Relaxed structures from a DFT study of a free-standing (110) film of 8 cation layers cut from monoclinic (P21/c) HfO2; with 3 × (O added as a peroxide) on each face per 38 Å² cell

They can include metastable forms, forms that only their symmetry keeps from distorting, and reference structures, such as a clean host or a free molecule. Many lattices were held, and may come from another functional. Learned potentials proposed many of the starting structures, and made any amorphous part.

A film (16 Hf and 38 O atoms), relaxed in r2SCAN+rVV10:
54
Lattice="5.2489 0 0 -0.8223 7.2154 0 0 0 29.2" pbc="T T F"
O 0.106 1.371 6.977
O 2.972 5.686 7.449
O 2.793 2.885 7.677
O 2.825 1.474 8.072
O 0.178 2.237 8.18
Hf 4.36 4.108 8.431
O 0.043 6.004 8.366
Hf 4.595 0.257 8.47
O 2.83 5.565 8.921
Hf 1.868 2.289 9.743
O 0.775 4.01 9.694
O 3.581 3.385 10.135
Hf 1.045 6.031 10.124
O 0.598 0.549 10.205
O 3.223 0.47 10.294
O -0.33 5.513 11.687
O 2.328 5.526 11.729
O 1.899 2.635 11.831
Hf 4.513 0.061 11.929
Hf 3.626 3.822 12.148
O 4.512 2.022 12.466
O 1.048 0.304 13.107
Hf 1.085 5.711 13.469
Hf 1.029 2.289 13.623
O -0.201 4.067 13.841
O 2.851 6.89 13.753
O 2.428 3.996 13.924
O 2.314 1.843 15.276
O 4.943 1.772 15.358
O 1.068 6.165 15.446
Hf 3.712 3.55 15.577
Hf 3.657 0.128 15.73
O 3.694 5.535 16.093
O 0.23 3.817 16.733
Hf 1.116 2.017 17.052
Hf 0.229 5.778 17.27
O 2.843 3.204 17.369
O 2.414 0.313 17.471
O 5.072 0.326 17.513
O 1.519 5.369 18.905
O 4.144 5.289 18.994
O 1.161 2.453 19.065
Hf 2.874 7.023 19.075
O 3.967 1.829 19.506
Hf 2.874 3.55 19.457
O 1.912 0.273 20.279
Hf 0.147 5.581 20.73
Hf 0.382 1.73 20.769
O 3.876 7.05 20.833
O 4.564 3.601 21.021
O 1.917 4.365 21.127
O 1.949 2.954 21.523
O 1.77 0.153 21.751
O 4.636 4.468 22.223

A film (16 Hf and 38 O atoms), relaxed in r2SCAN+rVV10:
54
Lattice="5.2489 0 0 -0.8223 7.2154 0 0 0 29.1" pbc="T T F"
O -0.021 5.346 6.988
O 2.719 2.941 7.638
O 2.567 6.242 7.579
O 2.757 1.486 7.814
O 0.137 2.164 8.095
O 0.006 6.221 8.162
Hf 4.453 3.964 8.26
Hf 4.499 0.431 8.498
O 2.905 5.498 8.818
Hf 1.819 2.317 9.582
O 0.803 4.092 9.556
O 3.566 3.367 10.043
Hf 1.127 6.023 9.999
O 0.651 0.501 10.12
O 3.263 0.529 10.183
O -0.291 5.497 11.579
O 2.347 5.566 11.609
O 1.842 2.672 11.694
Hf 4.56 0.046 11.848
Hf 3.625 3.807 12.009
O 4.495 2.009 12.371
O 1.068 0.308 13.004
Hf 1.094 5.7 13.361
Hf 1.031 2.3 13.51
O -0.199 4.064 13.737
O 2.875 6.867 13.654
O 2.429 3.996 13.799
O 2.32 1.846 15.159
O 4.948 1.77 15.247
O 1.066 6.169 15.333
Hf 3.716 3.55 15.46
Hf 3.661 0.129 15.624
O 3.69 5.532 15.99
O 0.234 3.817 16.618
Hf 1.12 2.016 16.938
Hf 0.23 5.776 17.159
O 2.847 3.2 17.255
O 2.414 0.312 17.359
O 5.073 0.325 17.402
O 1.521 5.367 18.792
O 4.146 5.288 18.883
O 1.16 2.454 18.951
Hf 2.876 7.021 18.964
Hf 2.875 3.548 19.343
O 3.967 1.827 19.395
O 1.912 0.271 20.165
Hf 0.148 5.58 20.618
Hf 0.383 1.729 20.655
O 3.878 7.048 20.722
O 4.567 3.6 20.907
O 1.921 4.366 21.015
O 1.952 2.953 21.405
O 1.772 0.155 21.637
O 4.639 4.465 22.112

A film (16 Hf and 38 O atoms), relaxed in r2SCAN+rVV10:
54
Lattice="5.2489 0 0 -0.8223 7.2154 0 0 0 29.2" pbc="T T F"
O -0.28 5.381 7.012
O 2.769 2.925 7.747
O 2.789 1.477 7.951
O 2.36 6.169 8.133
O 0.177 2.162 8.202
O -0.077 6.269 8.165
Hf 4.499 3.95 8.38
Hf 4.525 0.452 8.663
O 3.101 5.499 9.221
O 0.883 4.13 9.593
Hf 1.858 2.32 9.718
Hf 1.197 6.047 10.051
O 0.692 0.52 10.216
O 3.652 3.286 10.169
O 3.293 0.566 10.348
O -0.284 5.493 11.671
O 2.338 5.57 11.734
O 1.83 2.713 11.794
Hf 4.576 0.037 11.98
Hf 3.644 3.814 12.124
O 4.493 2.004 12.517
O 1.103 0.32 13.093
Hf 1.1 5.697 13.455
Hf 1.041 2.3 13.63
O -0.195 4.07 13.847
O 2.903 6.845 13.777
O 2.436 3.988 13.917
O 2.334 1.845 15.284
O 4.966 1.764 15.354
O 1.044 6.203 15.423
Hf 3.73 3.533 15.57
Hf 3.671 0.136 15.745
O 3.667 5.514 16.107
O 0.277 3.83 16.684
Hf 1.126 2.019 17.076
Hf 0.195 5.796 17.22
O 2.94 3.121 17.406
O 2.432 0.264 17.466
O 5.054 0.341 17.529
O 1.477 5.268 18.852
O 1.117 2.548 19.031
O 4.078 5.313 18.984
Hf 2.751 7.002 19.149
Hf 2.912 3.514 19.481
O 3.887 1.704 19.607
O 1.67 0.335 19.979
Hf 0.245 5.382 20.537
Hf 0.271 1.884 20.82
O 4.592 3.672 20.999
O 4.026 6.781 21.034
O 1.588 6.88 21.067
O 1.981 4.357 21.249
O 2.001 2.909 21.452
O 5.05 0.452 22.188
